Relaxed point defects in MgMo2O7 (P21/c)

Each is one defect in a periodic cell, named by the atoms that it adds and removes. Nearby atoms may have rearranged, and its site needn't be the most stable one. Unless it was free, the lattice is the bulk crystal's, which may come from another functional.

One interstitial Na atom (Mg8Mo16NaO56, charge -1, atomic moments summing to 1.8 μB), loosely relaxed in r2SCAN:
81
Lattice="8.1413 -5.7057 0.0191 8.1413 5.7057 0.0191 1.7475 0 13.6426" pbc="T T T"
O 6.118 -0.6 0.943
O 8.776 2.102 0.903
O 8.958 -3.569 0.97
Na 11.958 -2.218 0.989
O 14.071 -0.644 1.126
O 6.004 -3.512 1.186
O 5.773 2.233 1.207
Mg 7.363 3.572 1.227
Mg 7.504 -2.107 1.256
O 8.869 4.982 1.349
O 9.013 -0.719 1.432
O 11.563 0.765 1.526
O 3.401 0.742 1.604
Mo 9.687 0.843 1.795
Mo 1.532 0.734 1.852
Mo 5.274 0.651 1.883
Mo 13.395 0.796 1.899
O 7.468 -2.224 3.282
O 11.793 -1.89 3.319
O 7.457 3.469 3.263
O 3.698 -1.869 3.441
O 9.375 -4.72 3.537
O 9.462 1.145 3.457
O 5.658 0.65 3.579
O 13.706 0.769 3.603
Mo 7.819 3.562 4.948
Mo 7.833 -2.17 4.972
Mo 11.537 -2.105 5.014
Mo 11.531 3.625 5.119
O 9.682 -2.131 5.29
O 9.653 3.622 5.322
O 4.147 2.116 5.474
O 7.15 -0.715 5.613
O 15.24 -0.701 5.581
Mg 5.667 0.709 5.585
Mg 13.772 0.729 5.623
O 12.255 2.119 5.569
O 7.048 -3.496 5.823
O 7.053 2.223 5.783
O 4.236 -0.754 5.947
O 12.345 -0.778 5.906
O 5.685 0.746 7.701
O 13.791 0.73 7.723
O 10.953 -2.224 7.942
O 11.007 3.494 7.886
O 13.883 -2.123 8.1
Mg 4.272 -0.72 8.061
Mg 12.365 -0.743 8.057
O 2.79 0.703 8.148
O 10.911 0.704 8.118
O 5.761 -2.146 8.15
O 8.387 2.161 8.333
O 8.371 -3.616 8.449
Mo 6.504 2.098 8.53
Mo 6.485 -3.657 8.579
Mo 10.212 2.168 8.709
Mo 10.212 -3.56 8.788
O 12.441 -0.758 10.093
O 4.354 -0.682 10.083
O 14.275 1.793 10.242
O 6.218 1.882 10.187
O 8.6 -1.021 10.337
O 8.633 4.859 10.255
O 10.526 2.282 10.401
O 10.602 -3.436 10.469
Mo 4.664 -0.713 11.787
Mo 12.803 -0.619 11.786
Mo 16.511 -0.635 11.947
Mo 8.372 -0.74 11.999
O 6.479 -0.76 12.168
O 14.634 -0.561 12.189
O 9.058 0.814 12.316
O 9.166 -4.877 12.417
Mg 10.555 2.199 12.445
Mg 10.725 -3.498 12.51
O 3.927 0.676 12.543
O 12.067 3.576 12.463
O 12.3 -2.097 12.633
O 11.944 0.694 12.573
O 9.328 -2.018 12.804
O 9.154 3.686 12.767

One interstitial Na atom (Mg16Mo32NaO112, charge +1), relaxed in r2SCAN:
161
Lattice="8.1413 -11.4114 0.0191 -8.1413 -11.4114 -0.0191 6.3938 0 -13.6234" pbc="T T T"
O 7.078 -15.017 -12.753
O 7.117 -20.721 -12.75
Na 2.049 -13.611 -12.668
O 7.149 -9.278 -12.75
O 7.176 -3.574 -12.7
O 4.289 -17.742 -12.52
O 4.179 -12.125 -12.479
O 12.481 -12.029 -12.549
O 4.292 -6.359 -12.536
Mg 5.7 -19.243 -12.396
O 4.111 -14.928 -12.361
Mg 5.705 -13.545 -12.392
O 4.25 -9.291 -12.407
O 12.347 -9.24 -12.352
Mg 5.702 -7.838 -12.41
O 7.196 -6.436 -12.376
O 4.258 -3.568 -12.373
Mg 5.7 -2.123 -12.403
O 7.203 -17.846 -12.322
O -0.892 -12.143 -12.315
O 7.141 -12.105 -12.337
O 9.822 -16.379 -12.138
O 1.675 -10.723 -12.133
O 9.823 -10.719 -12.137
O 1.666 -16.289 -12.049
Mo 7.944 -16.338 -11.911
Mo -0.204 -10.615 -11.881
Mo 7.946 -10.632 -11.906
Mo 7.914 -4.961 -11.852
Mo 11.652 -10.703 -11.759
Mo 3.506 -4.999 -11.765
Mo 3.502 -16.424 -11.703
Mo 3.501 -10.683 -11.732
O 5.785 -19.304 -10.37
O 5.749 -13.639 -10.377
O 5.795 -7.888 -10.386
O 5.808 -2.196 -10.383
O 7.666 -16.101 -10.256
O 1.889 -13.299 -10.308
O 7.667 -10.392 -10.252
O 10.088 -13.329 -10.211
O -0.499 -10.376 -10.23
O 1.942 -7.661 -10.193
O 10.072 -7.441 -10.186
O 7.561 -4.791 -10.203
O 11.954 -10.785 -10.064
O 3.787 -5.077 -10.066
O 3.881 -16.468 -10.028
O 3.815 -10.722 -10.043
Mo 6.091 -19.257 -8.669
Mo -2.05 -13.546 -8.701
Mo 6.084 -13.547 -8.683
Mo 6.096 -7.819 -8.686
Mo 1.655 -19.155 -8.553
Mo 1.648 -13.507 -8.61
Mo 9.79 -13.522 -8.553
Mo 1.65 -7.833 -8.53
O -0.207 -13.552 -8.329
O 7.912 -13.535 -8.327
O -0.224 -7.86 -8.301
O 7.924 -7.8 -8.3
O 2.395 -20.671 -8.177
O 2.395 -14.998 -8.183
Mg 3.881 -22.095 -8.061
O -2.748 -12.094 -8.095
O 5.387 -12.091 -8.08
O 2.379 -9.33 -8.066
O 5.388 -6.374 -8.07
O 2.376 -3.608 -8.111
O 5.4 -17.81 -8.033
Mg 3.93 -16.395 -7.981
Mg 3.919 -10.674 -8.012
Mg 3.881 -4.992 -8.038
O 5.277 -20.599 -7.902
O 5.296 -14.878 -7.869
O 5.291 -9.16 -7.903
O 5.273 -3.471 -7.91
O 2.479 -12.19 -7.762
O 2.5 -17.854 -7.668
O 10.62 -12.179 -7.716
O 2.483 -6.489 -7.698
O -4.236 -10.661 -5.981
O 3.927 -16.333 -5.894
O 3.921 -10.646 -5.936
O 3.918 -4.932 -5.926
O 1.134 -13.638 -5.756
O 1.119 -19.332 -5.748
O 9.242 -13.634 -5.75
O 1.103 -7.932 -5.72
Mg 2.516 -17.831 -5.561
O 1.016 -16.421 -5.559
Mg 2.507 -12.125 -5.589
O 1.016 -10.726 -5.576
O 9.163 -10.711 -5.559
Mg 2.496 -6.42 -5.589
Mg 2.489 -0.725 -5.634
O 4.024 -13.497 -5.534
O 4.004 -7.816 -5.483
O 1.011 -5 -5.531
O 4.011 -2.099 -5.536
O 3.999 -19.259 -5.443
O -1.512 -14.957 -5.363
O 6.631 -14.969 -5.251
O -1.527 -9.302 -5.33
O 6.626 -9.268 -5.329
Mo 4.752 -14.988 -5.051
Mo -3.399 -9.364 -5.088
Mo 4.755 -9.319 -5.075
Mo 4.755 -3.594 -5.093
Mo 0.314 -14.965 -4.962
Mo 0.303 -9.284 -4.951
Mo 8.455 -9.261 -4.947
Mo 0.325 -3.541 -4.925
O -5.614 -12.138 -3.598
O 2.601 -12.045 -3.564
O 2.583 -6.29 -3.562
O 2.58 -17.722 -3.542
O -1.229 -18.1 -3.413
O -3.657 -15.202 -3.446
O 4.431 -15.171 -3.396
O 6.875 -12.408 -3.357
O -1.235 -12.342 -3.408
O -3.68 -9.676 -3.44
O 4.486 -9.567 -3.419
O -1.25 -6.68 -3.383
O 0.616 -20.602 -3.268
O 0.598 -14.879 -3.261
O 0.601 -9.226 -3.252
O 0.69 -3.421 -3.236
Mo -5.241 -12.09 -1.919
Mo 2.896 -12.104 -1.864
Mo 2.901 -6.372 -1.871
Mo -1.539 -17.87 -1.763
Mo 2.894 -17.794 -1.848
Mo -1.539 -12.148 -1.752
Mo 6.6 -12.17 -1.702
Mo -1.536 -6.448 -1.729
O -3.424 -12.115 -1.487
O 4.723 -12.137 -1.467
O -3.414 -6.382 -1.501
O 4.73 -6.417 -1.505
Mg 0.689 -20.654 -1.252
O -0.816 -16.366 -1.312
O -0.797 -10.672 -1.252
O 7.346 -10.664 -1.289
O 2.168 -7.807 -1.261
O -0.751 -4.967 -1.287
O 2.186 -19.247 -1.241
Mg 0.691 -14.969 -1.237
O 2.149 -13.528 -1.24
O -6.028 -10.735 -1.163
Mg 0.71 -9.251 -1.232
Mg 0.728 -3.547 -1.222
O 2.084 -16.457 -1.059
O -5.856 -13.515 -1.115
O 2.11 -10.745 -1.09
O 2.158 -5.009 -1.055
O -0.724 -19.193 -0.882
O -0.762 -13.498 -0.886
O -0.735 -7.803 -0.889
O -0.675 -2.079 -0.874

One interstitial F atom (FMg8Mo16O56, charge -1), loosely relaxed in r2SCAN:
81
Lattice="8.1413 -5.7057 0.0191 8.1413 5.7057 0.0191 1.7475 0 13.6426" pbc="T T T"
O 8.817 2.07 0.899
O 6.065 -0.651 0.98
O 8.843 -3.68 1.076
O 5.893 -3.584 1.232
O 14.204 -0.622 1.166
Mg 7.439 3.581 1.25
Mg 7.442 -2.177 1.318
O 5.862 2.135 1.276
O 9.029 4.999 1.288
O 8.955 -0.743 1.411
O 11.536 0.81 1.475
O 3.404 0.485 1.613
Mo 9.687 0.782 1.787
Mo 5.228 0.631 1.859
Mo 1.512 0.733 2.016
Mo 13.363 0.697 1.956
F 10.693 -3.3 3.155
O 12.19 -1.25 3.227
O 7.428 -2.22 3.326
O 7.516 3.506 3.261
O 3.619 -1.872 3.431
O 9.446 1.057 3.447
O 5.676 0.481 3.52
O 8.997 -5.162 3.6
O 13.793 0.839 3.624
Mo 11.587 -2.002 4.653
Mo 7.874 -2.13 4.994
Mo 7.825 3.618 4.956
O 4.373 2.314 5.113
Mo 11.51 3.665 5.117
O 9.711 -2.016 5.195
O 9.643 3.656 5.389
Mg 5.682 0.756 5.512
O 7.173 -0.682 5.631
O 15.166 -0.707 5.623
Mg 13.734 0.748 5.613
O 12.261 2.175 5.573
O 7.112 2.228 5.746
O 7.112 -3.474 5.849
O 12.179 -0.78 5.845
O 4.212 -0.682 5.9
O 5.648 0.82 7.628
O 13.705 0.767 7.682
O 11.024 3.513 7.92
O 5.777 -2.093 8.047
O 13.843 -2.051 7.987
Mg 4.285 -0.685 8.024
Mg 12.267 -0.733 7.96
O 10.902 -2.223 8.116
O 2.786 0.691 8.146
O 10.827 0.722 8.083
O 8.351 2.251 8.293
O 8.327 -3.672 8.397
Mo 6.462 2.181 8.449
Mo 6.443 -3.623 8.501
Mo 10.169 2.195 8.692
Mo 10.147 -3.615 8.823
O 4.434 -0.714 10.039
O 12.469 -0.697 10.039
O 6.155 2.002 10.106
O 14.233 1.886 10.168
O 8.645 4.826 10.315
O 8.559 -1.109 10.383
O 10.436 2.244 10.396
O 10.415 -3.585 10.528
Mo 12.753 -0.727 11.744
Mo 4.637 -0.758 11.758
Mo 8.325 -0.823 12.039
Mo 16.457 -0.728 11.994
O 6.441 -0.787 12.22
O 14.577 -0.681 12.164
O 12.075 -2.172 12.403
O 3.86 0.634 12.439
O 9.046 0.719 12.356
Mg 10.53 2.122 12.431
O 12.001 3.53 12.389
O 9.054 -4.963 12.489
O 11.919 0.613 12.488
Mg 10.611 -3.613 12.572
O 9.113 3.602 12.788
O 9.227 -2.121 12.87

One interstitial F atom (FMg8Mo16O56, charge +1), loosely relaxed in r2SCAN:
81
Lattice="8.1413 -5.7057 0.0191 8.1413 5.7057 0.0191 1.7475 0 13.6426" pbc="T T T"
O 14.753 0.236 0.171
O 8.82 -3.642 0.948
O 8.939 2.057 0.855
O 6.123 -0.568 1.106
O 5.995 2.184 1.231
O 5.886 -3.287 1.295
Mg 7.533 -2.035 1.284
O 9.108 -0.754 1.317
O 11.775 0.73 1.286
Mg 7.556 3.485 1.37
O 3.448 0.734 1.452
O 8.961 4.949 1.467
Mo 9.873 0.756 1.646
Mo 1.587 0.767 1.776
Mo 13.51 0.868 1.786
F 14.171 -0.987 1.913
Mo 5.275 0.754 1.874
O 7.537 -2.182 3.285
O 9.744 1.003 3.306
O 7.694 3.163 3.342
O 9.521 -4.642 3.447
O 11.647 -1.91 3.386
O 3.457 -1.76 3.51
O 13.579 0.962 3.489
O 5.568 0.692 3.573
Mo 7.764 -2.15 5
Mo 7.768 3.524 5.024
Mo 11.426 -2.139 5.052
Mo 11.416 3.654 5.189
O 15.073 -0.695 5.342
O 9.58 -2.202 5.428
O 4.067 2.09 5.479
O 12.122 2.108 5.511
O 9.547 3.675 5.541
O 7.091 -0.681 5.601
Mg 5.585 0.714 5.628
Mg 13.628 0.737 5.574
O 6.899 -3.48 5.732
O 12.234 -0.792 5.905
O 6.959 2.238 5.898
O 4.221 -0.788 6.003
O 13.689 0.711 7.682
O 5.631 0.74 7.752
O 11.02 3.425 7.921
Mg 12.261 -0.778 8.004
O 10.909 -2.316 8.085
O 13.813 -2.107 8.129
Mg 4.266 -0.769 8.11
O 2.727 0.605 8.149
O 10.778 0.631 8.052
O 8.292 -3.722 8.302
O 5.724 -2.213 8.312
O 8.337 2.23 8.37
Mo 6.448 2.114 8.543
Mo 14.573 1.943 8.619
Mo 10.165 2.11 8.691
Mo 10.1 -3.689 8.785
O 12.337 -0.673 10.052
O 4.336 -0.626 10.143
O 6.186 1.929 10.211
O 8.5 -1.005 10.344
O 14.343 1.552 10.264
O 8.801 4.938 10.348
O 10.509 2.164 10.387
O 10.278 -3.671 10.514
Mo 12.749 -0.787 11.709
Mo 4.596 -0.714 11.84
O 14.615 -1.041 12.016
Mo 16.429 -0.817 11.969
Mo 8.291 -0.729 11.999
O 12.024 -2.204 12.347
O 6.41 -0.65 12.274
O 9.075 0.773 12.355
Mg 10.636 2.074 12.387
O 12.093 3.488 12.412
O 8.723 -4.748 12.542
Mg 10.545 -3.551 12.497
O 3.663 0.557 12.618
O 12.048 0.565 12.572
O 9.187 3.608 12.734
O 9.191 -2.034 12.829

One interstitial Ag atom (AgMg8Mo16O56, charge +1), loosely relaxed in r2SCAN:
81
Lattice="8.1413 -5.7057 0.0191 8.1413 5.7057 0.0191 1.7475 0 13.6426" pbc="T T T"
O 9.007 -3.619 0.935
O 8.703 2.054 0.872
O 6.203 -0.604 1.099
O 14.025 -0.621 1.113
O 6.063 -3.524 1.229
Ag 11.19 -2.212 1.209
Mg 7.562 -2.129 1.243
O 5.725 2.173 1.228
Mg 7.27 3.55 1.211
O 8.8 4.924 1.266
O 9.116 -0.754 1.406
O 3.416 0.435 1.463
O 11.533 0.953 1.504
Mo 1.548 0.618 1.714
Mo 9.667 0.866 1.773
Mo 5.235 0.63 1.861
Mo 13.37 0.814 1.881
O 7.435 3.452 3.225
O 7.575 -2.254 3.261
O 11.7 -1.915 3.324
O 9.454 -4.88 3.396
O 3.671 -1.925 3.437
O 9.376 1.119 3.421
O 5.536 0.624 3.554
O 13.661 0.712 3.575
Mo 7.789 3.537 4.918
Mo 7.824 -2.165 4.968
Mo 11.497 -2.127 5.042
Mo 11.501 3.581 5.115
O 9.617 3.56 5.3
O 9.658 -2.155 5.359
O 4.091 2.084 5.439
O 15.229 -0.715 5.541
O 7.112 -0.711 5.553
Mg 5.616 0.685 5.6
Mg 13.762 0.711 5.618
O 12.233 2.078 5.56
O 7.022 -3.505 5.746
O 6.989 2.207 5.725
O 4.203 -0.788 5.93
O 12.341 -0.817 5.876
O 5.65 0.732 7.697
O 13.797 0.707 7.719
O 10.989 -2.273 7.902
O 10.998 3.444 7.864
O 5.767 -2.166 8.11
O 13.894 -2.141 8.139
Mg 4.256 -0.764 8.053
Mg 12.381 -0.774 8.069
O 10.919 0.649 8.115
O 2.769 0.659 8.134
O 8.375 2.101 8.277
O 8.37 -3.63 8.391
Mo 6.501 2.06 8.537
Mo 6.486 -3.669 8.568
Mo 10.209 -3.591 8.746
Mo 10.198 2.116 8.673
O 12.4 -0.815 10.15
O 4.381 -0.728 10.095
O 6.249 1.833 10.198
O 14.283 1.817 10.235
O 8.7 4.863 10.244
O 8.611 -1.096 10.258
O 10.589 -3.461 10.432
O 10.479 2.25 10.371
Mo 4.667 -0.779 11.793
Mo 12.805 -0.692 11.813
Mo 8.365 -0.817 11.91
Mo 16.507 -0.67 11.914
O 14.622 -0.528 12.103
O 6.494 -0.843 12.203
O 9.035 0.737 12.26
O 9.159 -4.934 12.42
Mg 10.694 -3.571 12.432
Mg 10.507 2.15 12.384
O 12.036 3.519 12.447
O 11.933 0.63 12.532
O 3.899 0.602 12.555
O 12.296 -2.161 12.663
O 9.075 3.632 12.743
O 9.319 -2.059 12.787

One interstitial Ag atom (AgMg8Mo16O56, charge +3), loosely relaxed in r2SCAN:
81
Lattice="8.1413 -5.7057 0.0191 8.1413 5.7057 0.0191 1.7475 0 13.6426" pbc="T T T"
O 9.095 -3.576 0.909
O 8.697 2.023 0.915
O 3.692 -0.094 1.042
Mg 7.527 -2.08 1.203
O 14.186 -0.503 1.176
Mo 1.931 0.492 1.164
O 6.072 -3.4 1.291
O 6.555 -0.377 1.27
O 5.616 2.242 1.291
Mg 7.245 3.541 1.293
O 9.351 -0.901 1.418
O 11.605 1.03 1.449
O 9.026 4.895 1.428
Mo 9.78 0.866 1.696
Mo 5.278 0.639 1.846
Mo 13.43 0.893 1.913
Ag 10.141 -2.538 2.296
O 2.317 1.273 2.788
O 7.79 -2.284 3.263
O 9.551 1.104 3.336
O 7.438 3.461 3.268
O 3.541 -1.976 3.489
O 5.274 0.655 3.561
O 13.627 0.785 3.613
O 11.213 -1.657 3.708
Mo 7.716 -2.08 5.012
Mo 7.703 3.586 4.983
Mo 11.403 3.55 5.172
O 7.009 -0.569 5.413
O 9.517 3.544 5.383
Mo 11.323 -2.059 5.478
O 15.202 -0.61 5.541
O 3.931 2.117 5.513
Mg 5.481 0.738 5.619
O 12.111 2.037 5.617
O 9.439 -2.155 5.67
Mg 13.707 0.771 5.679
O 6.812 -3.354 5.763
O 6.821 2.302 5.771
O 4.137 -0.81 5.953
O 12.399 -0.803 6.041
O 11.034 -2.23 7.72
O 5.546 0.757 7.722
O 13.797 0.781 7.806
O 10.91 3.448 7.896
Mg 4.168 -0.767 8.037
O 2.67 0.692 8.033
Mg 12.428 -0.692 8.22
O 10.875 0.653 8.151
O 8.365 -3.52 8.341
O 5.7 -2.102 8.289
O 13.836 -2.164 8.386
O 8.3 2.054 8.398
Mo 10.187 -3.532 8.631
Mo 6.483 -3.601 8.652
Mo 6.429 1.999 8.659
Mo 10.145 2.109 8.724
O 8.781 -1.044 10.16
O 4.195 -0.616 10.158
O 12.43 -0.528 10.231
O 10.615 -3.427 10.3
O 6.16 1.616 10.295
O 14.408 1.843 10.331
O 10.505 2.263 10.409
O 8.64 4.857 10.377
Mo 8.393 -0.774 11.782
Mo 4.674 -0.723 11.785
Mo 12.796 -0.619 11.904
O 6.498 -0.854 12.002
Mo 16.503 -0.629 12.041
O 8.988 0.782 12.213
Mg 10.65 -3.458 12.29
O 14.62 -0.541 12.272
Mg 10.5 2.16 12.403
O 12.115 3.56 12.434
O 9.192 -4.868 12.467
O 12.196 -2.143 12.472
O 9.275 -1.998 12.759
O 3.834 0.632 12.771
O 11.892 0.641 12.753
O 9.163 3.701 12.862

One interstitial Ag atom (AgMg8Mo16O56, charge -1, atomic moments summing to 1.7 μB), loosely relaxed in r2SCAN:
81
Lattice="8.1413 -5.7057 0.0191 8.1413 5.7057 0.0191 1.7475 0 13.6426" pbc="T T T"
O 8.958 -3.597 0.946
O 6.197 -0.58 0.93
O 8.675 2.09 0.906
Ag 11.763 -2.306 0.958
O 6.045 -3.48 1.231
Mg 7.561 -2.099 1.249
O 14.049 -0.59 1.172
O 5.631 2.249 1.242
Mg 7.275 3.576 1.221
O 9.082 -0.731 1.417
O 8.826 4.97 1.368
O 11.568 0.951 1.516
O 3.404 0.519 1.557
Mo 9.684 0.866 1.727
Mo 1.549 0.706 1.811
Mo 5.271 0.598 1.883
Mo 13.384 0.851 1.915
O 7.521 -2.195 3.276
O 11.791 -1.829 3.311
O 7.427 3.449 3.252
O 9.453 1.144 3.389
O 9.451 -4.708 3.497
O 3.782 -1.951 3.45
O 5.661 0.614 3.578
O 13.687 0.794 3.618
Mo 7.826 3.549 4.928
Mo 7.856 -2.159 4.973
Mo 11.552 -2.083 5.008
Mo 11.554 3.598 5.12
O 9.7 -2.118 5.304
O 9.667 3.601 5.264
O 4.167 2.131 5.434
O 7.157 -0.714 5.621
O 15.262 -0.708 5.567
Mg 5.669 0.705 5.586
Mg 13.794 0.726 5.642
O 12.262 2.105 5.631
O 7.073 -3.501 5.797
O 7.067 2.214 5.772
O 4.233 -0.758 5.941
O 12.367 -0.775 5.914
O 13.82 0.729 7.744
O 5.679 0.751 7.698
O 10.97 -2.212 7.939
O 10.99 3.505 7.898
O 5.765 -2.14 8.116
Mg 4.268 -0.722 8.06
Mg 12.381 -0.731 8.094
O 10.922 0.716 8.119
O 13.885 -2.128 8.153
O 2.802 0.715 8.151
O 8.382 2.139 8.345
O 8.384 -3.597 8.455
Mo 6.497 -3.635 8.586
Mo 6.503 2.081 8.558
Mo 10.209 2.17 8.719
Mo 10.226 -3.545 8.788
O 4.375 -0.709 10.088
O 12.411 -0.708 10.138
O 6.219 1.828 10.21
O 8.661 4.831 10.212
O 8.559 -1.034 10.33
O 14.275 1.856 10.25
O 10.529 2.269 10.412
O 10.629 -3.412 10.464
Mo 4.661 -0.737 11.797
Mo 12.783 -0.579 11.834
Mo 16.503 -0.636 11.896
Mo 8.358 -0.75 11.995
O 14.648 -0.533 12.128
O 6.471 -0.805 12.208
O 9.022 0.819 12.284
O 9.165 -4.879 12.378
Mg 10.512 2.2 12.448
Mg 10.734 -3.504 12.496
O 3.922 0.66 12.535
O 12.031 3.569 12.473
O 12.331 -2.105 12.699
O 11.903 0.696 12.702
O 9.351 -2.009 12.79
O 9.104 3.69 12.774

One interstitial Ag atom (AgMg8Mo16O56, atomic moments summing to 0.9 μB), loosely relaxed in r2SCAN:
81
Lattice="8.1413 -5.7057 0.0191 8.1413 5.7057 0.0191 1.7475 0 13.6426" pbc="T T T"
O 8.909 -3.631 0.915
O 8.68 2.051 0.9
O 6.212 -0.56 0.956
Ag 11.563 -2.307 1.081
O 6.007 -3.469 1.207
Mg 7.541 -2.11 1.222
O 14.081 -0.578 1.153
O 5.622 2.248 1.227
Mg 7.286 3.568 1.216
O 9.092 -0.771 1.408
O 8.847 4.938 1.351
O 3.427 0.486 1.525
O 11.554 0.905 1.508
Mo 9.675 0.833 1.74
Mo 1.55 0.689 1.754
Mo 5.264 0.625 1.857
Mo 13.38 0.846 1.893
O 7.429 3.428 3.239
O 7.511 -2.212 3.26
O 11.791 -1.841 3.303
O 9.474 -4.719 3.435
O 3.759 -1.949 3.444
O 9.426 1.089 3.398
O 5.639 0.61 3.55
O 13.684 0.789 3.593
Mo 7.818 3.541 4.918
Mo 7.849 -2.154 4.951
Mo 11.545 -2.086 5.003
Mo 11.544 3.594 5.114
O 9.696 -2.125 5.286
O 9.656 3.587 5.262
O 4.15 2.126 5.402
O 15.252 -0.71 5.537
O 7.155 -0.711 5.585
Mg 5.655 0.701 5.576
Mg 13.793 0.729 5.623
O 12.263 2.101 5.61
O 7.073 -3.497 5.755
O 7.047 2.212 5.756
O 4.227 -0.763 5.93
O 12.359 -0.782 5.883
O 5.672 0.75 7.686
O 13.826 0.726 7.725
O 10.99 -2.229 7.91
O 10.997 3.488 7.893
O 5.775 -2.147 8.112
O 13.9 -2.125 8.125
Mg 4.273 -0.735 8.063
Mg 12.393 -0.742 8.094
O 2.799 0.699 8.139
O 10.934 0.695 8.111
O 8.387 2.118 8.317
O 8.39 -3.607 8.412
Mo 6.508 2.081 8.538
Mo 6.505 -3.645 8.576
Mo 10.212 2.149 8.702
Mo 10.23 -3.554 8.759
O 4.362 -0.714 10.1
O 12.408 -0.762 10.15
O 6.222 1.848 10.191
O 14.297 1.844 10.24
O 8.626 4.765 10.213
O 8.544 -1.05 10.287
O 10.62 -3.419 10.438
O 10.522 2.253 10.395
Mo 4.647 -0.765 11.805
Mo 12.776 -0.661 11.841
Mo 8.343 -0.772 11.949
Mo 16.485 -0.69 11.891
O 14.622 -0.573 12.137
O 6.463 -0.807 12.208
O 9.137 -4.92 12.33
O 9.022 0.787 12.257
Mg 10.516 2.16 12.426
Mg 10.687 -3.553 12.461
O 12.04 3.522 12.464
O 3.883 0.613 12.569
O 12.315 -2.163 12.705
O 11.901 0.637 12.651
O 9.322 -2.033 12.762
O 9.105 3.657 12.766

One interstitial Ag atom (AgMg8Mo16O56, charge +2, atomic moments summing to 0.9 μB), relaxed in r2SCAN:
81
Lattice="8.1413 -5.7057 0.0191 8.1413 5.7057 0.0191 1.7475 0 13.6426" pbc="T T T"
O 9.026 -3.607 0.842
O 8.684 2.037 0.892
O 3.622 0.125 1.062
Mg 7.54 -2.096 1.201
O 14.159 -0.51 1.187
O 6.059 -3.415 1.323
O 9.269 -0.848 1.341
O 6.452 -0.45 1.266
Mo 1.788 0.522 1.272
O 5.681 2.248 1.263
Mg 7.257 3.555 1.261
O 8.932 4.851 1.316
O 11.59 0.992 1.475
Mo 9.742 0.853 1.681
Mo 5.254 0.669 1.831
Mo 13.41 0.879 1.939
Ag 10.215 -2.513 2.315
O 1.978 1.059 2.933
O 7.85 -2.29 3.25
O 9.478 1.059 3.328
O 7.449 3.479 3.257
O 3.639 -2.026 3.489
O 5.225 0.712 3.553
O 13.63 0.764 3.642
O 11.419 -1.665 3.745
Mo 7.772 -2.069 4.991
Mo 7.741 3.572 4.963
Mo 11.453 3.537 5.167
O 9.564 3.512 5.345
O 6.983 -0.591 5.365
Mo 11.395 -2.022 5.478
O 15.253 -0.632 5.559
Mg 5.476 0.746 5.597
O 3.957 2.132 5.596
O 6.914 -3.378 5.741
O 9.502 -2.033 5.651
Mg 13.767 0.766 5.694
O 12.175 2.048 5.667
O 6.861 2.28 5.743
O 4.139 -0.799 5.954
O 12.454 -0.776 6.116
O 5.581 0.751 7.708
O 11.041 -2.204 7.792
O 13.855 0.788 7.828
O 10.925 3.471 7.909
Mg 4.186 -0.748 8.054
O 2.707 0.714 8.063
Mg 12.459 -0.685 8.22
O 10.915 0.676 8.153
O 5.725 -2.093 8.253
O 8.328 2.053 8.35
O 8.385 -3.505 8.36
O 13.867 -2.165 8.373
Mo 6.462 1.998 8.638
Mo 6.512 -3.577 8.668
Mo 10.21 -3.514 8.672
Mo 10.162 2.121 8.719
O 4.221 -0.636 10.146
O 8.701 -1.038 10.172
O 12.428 -0.541 10.218
O 10.617 -3.416 10.345
O 6.217 1.624 10.278
O 14.406 1.892 10.348
O 8.577 4.815 10.307
O 10.486 2.263 10.411
Mo 8.356 -0.774 11.809
Mo 4.643 -0.733 11.801
Mo 12.773 -0.625 11.899
Mo 16.466 -0.656 11.978
O 6.477 -0.825 12.073
O 8.992 0.772 12.231
Mg 10.631 -3.496 12.338
O 14.595 -0.567 12.261
O 9.129 -4.883 12.384
Mg 10.492 2.165 12.41
O 12.089 3.536 12.441
O 12.158 -2.134 12.48
O 3.793 0.596 12.708
O 11.897 0.661 12.725
O 9.239 -2.018 12.751
O 9.126 3.69 12.809

One interstitial Li atom (LiMg8Mo16O56, charge -1, atomic moments summing to 1.8 μB), loosely relaxed in r2SCAN:
81
Lattice="8.1413 -5.7057 0.0191 8.1413 5.7057 0.0191 1.7475 0 13.6426" pbc="T T T"
O 8.948 -3.599 0.918
O 6.12 -0.64 0.907
O 8.755 2.079 0.884
O 6.04 -3.573 1.114
Mg 7.523 -2.132 1.234
O 13.958 -0.724 1.202
O 5.742 2.216 1.243
Mg 7.36 3.556 1.225
O 8.831 4.972 1.326
O 9.013 -0.732 1.423
Li 12.645 -2.128 1.612
O 3.388 0.63 1.558
O 11.523 0.873 1.573
Mo 1.531 0.717 1.806
Mo 9.654 0.838 1.823
Mo 5.256 0.582 1.867
Mo 13.365 0.823 1.919
O 7.452 -2.239 3.261
O 11.844 -1.857 3.287
O 7.427 3.452 3.258
O 3.707 -1.927 3.42
O 9.395 -4.714 3.489
O 9.371 1.1 3.486
O 5.612 0.591 3.568
O 13.689 0.798 3.619
Mo 7.808 3.542 4.94
Mo 7.833 -2.175 4.95
Mo 11.542 -2.101 4.988
Mo 11.525 3.601 5.098
O 9.686 -2.123 5.246
O 9.645 3.595 5.295
O 4.154 2.124 5.461
O 7.141 -0.721 5.597
O 15.244 -0.715 5.577
Mg 5.653 0.693 5.569
Mg 13.78 0.726 5.624
O 12.249 2.109 5.585
O 7.056 -3.5 5.824
O 7.034 2.213 5.787
O 4.21 -0.761 5.919
O 12.346 -0.78 5.9
O 13.78 0.738 7.713
O 5.655 0.751 7.68
O 10.954 -2.221 7.942
O 10.992 3.491 7.889
Mg 4.251 -0.722 8.031
Mg 12.351 -0.731 8.025
O 5.755 -2.123 8.089
O 13.868 -2.111 8.087
O 2.774 0.696 8.093
O 10.886 0.7 8.087
O 8.371 2.163 8.302
O 8.367 -3.614 8.39
Mo 6.483 -3.628 8.528
Mo 6.488 2.102 8.495
Mo 10.199 -3.572 8.748
Mo 10.191 2.159 8.693
O 4.339 -0.715 10.056
O 12.436 -0.69 10.062
O 6.219 1.894 10.157
O 14.296 1.851 10.2
O 8.669 4.803 10.229
O 8.564 -1.071 10.313
O 10.556 -3.493 10.439
O 10.492 2.245 10.391
Mo 4.637 -0.764 11.761
Mo 12.785 -0.68 11.756
Mo 16.491 -0.702 11.908
Mo 8.342 -0.786 11.976
O 14.616 -0.606 12.12
O 6.45 -0.804 12.152
O 9.037 0.768 12.284
O 9.122 -4.944 12.383
Mg 10.533 2.14 12.434
O 12.03 3.524 12.427
Mg 10.676 -3.562 12.474
O 12.203 -2.151 12.456
O 3.882 0.618 12.509
O 11.937 0.633 12.531
O 9.303 -2.063 12.773
O 9.105 3.638 12.754
